Relaxed crystal structures

Bi5O7I (Ibca), relaxed in r2SCAN+D4:
{"group": "Ibca", "cell": {"a": 5.372, "b": 16.34, "c": 23.06}, "sites": [["Bi", "8e", 0, 0.25, 0.2009], ["Bi", "16f", 0.0326, 0.0735, 0.311], ["Bi", "16f", 0.0355, 0.0803, 0.5604], ["O", "8c", 0.2384, 0, 0.25], ["O", "16f", 0.0731, 0.0632, 0.6509], ["O", "16f", 0.0895, 0.042, 0.4485], ["O", "16f", 0.2211, 0.1706, 0.2554], ["I", "8e", 0, 0.25, 0.4123]]}

WO2I2 (C2/c), relaxed in r2SCAN+D4:
{"group": "C2/c", "cell": {"a": 17.466, "b": 3.871, "c": 7.517, "beta": 102.41}, "sites": [["W", "4e", 0, 0.0579, 0.25], ["O", "4a", 0, 0, 0], ["O", "4e", 0, 0.516, 0.25], ["I", "8f", 0.1575, 0.0081, 0.3286]]}

MoO2I2 (C2/c), relaxed in r2SCAN+D4:
{"group": "C2/c", "cell": {"a": 17.337, "b": 3.997, "c": 7.412, "beta": 102.32}, "sites": [["Mo", "4e", 0, 0.0845, 0.25], ["O", "4a", 0, 0, 0], ["O", "4e", 0, 0.5128, 0.25], ["I", "8f", 0.1585, 0.0016, 0.3291]]}

MoO2Br2 (Cc), no spin, relaxed in r2SCAN+D4:
{"group": "Cc", "cell": {"a": 15.559, "b": 3.921, "c": 7.672, "beta": 104.1}, "sites": [["Mo", "4a", 0, 0.0675, 0.028], ["O", "4a", 0, 0.5045, 0.0081], ["O", "4a", 0, 0.0109, 0.2529], ["Br", "4a", 0.1595, -0.0218, 0.0635], ["Br", "4a", -0.1595, -0.0221, -0.0941]]}

W2O5I2 (C2/c), relaxed in r2SCAN+D4:
{"group": "C2/c", "cell": {"a": 24.969, "b": 3.921, "c": 7.481, "beta": 98.67}, "sites": [["W", "8f", 0.0757, 0.0669, 0.0381], ["O", "4a", 0, 0, 0], ["O", "8f", 0.0766, 0.5134, 0.0385], ["O", "8f", 0.0769, 0, 0.2887], ["I", "8f", 0.185, 0.0059, 0.0931]]}

Nb2WO5I6 (C2), relaxed in r2SCAN+D4:
{"group": "C2", "cell": {"a": 17.779, "b": 3.885, "c": 10.998, "beta": 92.63}, "sites": [["W", "2a", 0, 0.065, 0], ["Nb", "4c", 0.0595, -0.032, 0.3322], ["O", "2a", 0, 0.5202, 0], ["O", "4c", 0.0275, 0.0047, 0.1676], ["O", "4c", 0.0587, 0.5025, 0.3502], ["I", "4c", 0.1464, 0.0116, -0.0488], ["I", "4c", 0.208, 0.0097, 0.2971], ["I", "4c", -0.0939, 0.016, 0.3989]]}

Ta2WO5I6 (C2), no spin, relaxed in r2SCAN+D4:
{"group": "C2", "cell": {"a": 17.804, "b": 3.838, "c": 11.033, "beta": 92.47}, "sites": [["W", "2a", 0, 0.065, 0], ["Ta", "4c", 0.0587, 0.0144, 0.332], ["O", "2a", 0, 0.5305, 0], ["O", "4c", 0.0275, 0.0181, 0.1682], ["O", "4c", 0.0579, 0.5145, 0.3523], ["I", "4c", 0.1463, 0.0222, -0.0495], ["I", "4c", 0.2069, 0.0137, 0.2967], ["I", "4c", -0.0941, 0.0145, 0.3984]]}

WO2I2 (I4/m), relaxed in r2SCAN+D4:
{"group": "I4/m", "cell": {"a": 17.734, "c": 3.779}, "sites": [["W", "8h", 0.0227, 0.149, 0], ["O", "8h", 0.0638, 0.9126, 0], ["O", "8h", 0.3494, 0.5231, 0], ["I", "8h", 0.0671, 0.7274, 0], ["I", "8h", 0.1478, 0.2374, 0]]}

Nb2O3I4 (C2/c), relaxed in r2SCAN+D4:
{"group": "C2/c", "cell": {"a": 18.118, "b": 3.914, "c": 14.661, "beta": 102.62}, "sites": [["Nb", "8f", 0.05, 0.0437, 0.1269], ["O", "4a", 0, 0, 0], ["O", "8f", 0.0499, 0.5022, 0.1384], ["I", "8f", 0.1943, -0.0062, 0.1115], ["I", "8f", -0.0988, -0.0117, 0.1675]]}

Ta2O3I4 (C2/m), relaxed in r2SCAN+D4:
{"group": "C2/m", "cell": {"a": 18.136, "b": 3.841, "c": 7.373, "beta": 102.54}, "sites": [["Ta", "4i", 0.0483, 0, 0.2538], ["O", "2a", 0, 0, 0], ["O", "4i", 0.4516, 0, 0.7191], ["I", "4i", 0.0997, 0, 0.6652], ["I", "4i", 0.192, 0, 0.2197]]}

Y4BiO4I (Cmmm), relaxed in r2SCAN:
{"group": "Cmmm", "cell": {"a": 12.603, "b": 5.598, "c": 5.604}, "sites": [["Bi", "2a", 0, 0, 0], ["I", "2c", 0.5, 0, 0.5], ["Y", "4g", 0.3316, 0, 0], ["Y", "4h", 0.1637, 0, 0.5], ["O", "8m", 0.25, 0.25, 0.2549]]}

Y4SbO4I (C2/m), relaxed in r2SCAN:
{"group": "C2/m", "cell": {"a": 13.205, "b": 3.93, "c": 7.93, "beta": 108.49}, "sites": [["Sb", "2a", 0, 0, 0], ["I", "2c", 0, 0, 0.5], ["Y", "4i", 0.1714, 0.5, 0.3198], ["Y", "4i", 0.1584, 0.5, -0.1565], ["O", "4i", 0.2583, 0.5, 0.1262], ["O", "4i", 0.2388, 0.5, 0.6215]]}

La4SbO4I (C2/m), relaxed in r2SCAN:
{"group": "C2/m", "cell": {"a": 13.875, "b": 4.147, "c": 8.338, "beta": 107.96}, "sites": [["Sb", "2a", 0, 0, 0], ["I", "2c", 0, 0, 0.5], ["La", "4i", 0.1665, 0.5, 0.3191], ["La", "4i", 0.1547, 0.5, -0.1582], ["O", "4i", 0.257, 0.5, 0.1258], ["O", "4i", 0.2404, 0.5, 0.6224]]}

La4SbO4I (C2/m), relaxed in r2SCAN+D4:
{"group": "C2/m", "cell": {"a": 13.812, "b": 4.136, "c": 8.311, "beta": 107.98}, "sites": [["Sb", "2a", 0, 0, 0], ["I", "2c", 0, 0, 0.5], ["La", "4i", 0.1659, 0.5, 0.3191], ["La", "4i", 0.1544, 0.5, -0.1586], ["O", "4i", 0.2569, 0.5, 0.1259], ["O", "4i", 0.2404, 0.5, 0.6223]]}

La4SbO4I (Cmmm), relaxed in r2SCAN+D4:
{"group": "Cmmm", "cell": {"a": 5.853, "b": 13.161, "c": 5.858}, "sites": [["La", "4i", 0, 0.3375, 0], ["La", "4j", 0, 0.1581, 0.5], ["Sb", "2a", 0, 0, 0], ["O", "8m", 0.25, 0.25, 0.2552], ["I", "2c", 0.5, 0, 0.5]]}

La4SbO4I (P2/m), relaxed in r2SCAN+D4:
{"group": "P2/m", "cell": {"a": 7.181, "b": 4.145, "c": 7.626, "beta": 90.29}, "sites": [["Sb", "1a", 0, 0, 0], ["I", "1e", 0.5, 0.5, 0], ["La", "2m", 0.3251, 0, 0.3167], ["La", "2n", 0.8435, 0.5, 0.2915], ["O", "2m", 0.3405, 0, 0.6242], ["O", "2n", 0.8293, 0.5, 0.6094]]}

La4SbO4I (P-1), relaxed in r2SCAN+D4:
{"group": "P-1", "cell": {"a": 8.292, "b": 9.257, "c": 7.207, "alpha": 97.28, "beta": 106.82, "gamma": 116.66}, "sites": [["Sb", "2i", 0.1298, 0.2611, 0], ["I", "2i", 0.6174, 0.2369, 0.0001], ["La", "2i", 0.3567, 0.0758, 0.3216], ["La", "2i", 0.8835, 0.0842, 0.3188], ["La", "2i", 0.6171, 0.5754, 0.3198], ["La", "2i", 0.1224, 0.5851, 0.322], ["O", "2i", 0.1915, 0.1274, 0.5108], ["O", "2i", 0.6822, 0.1208, 0.4857], ["O", "2i", 0.4404, 0.6308, 0.4997], ["O", "2i", 0.9349, 0.62, 0.4999]]}
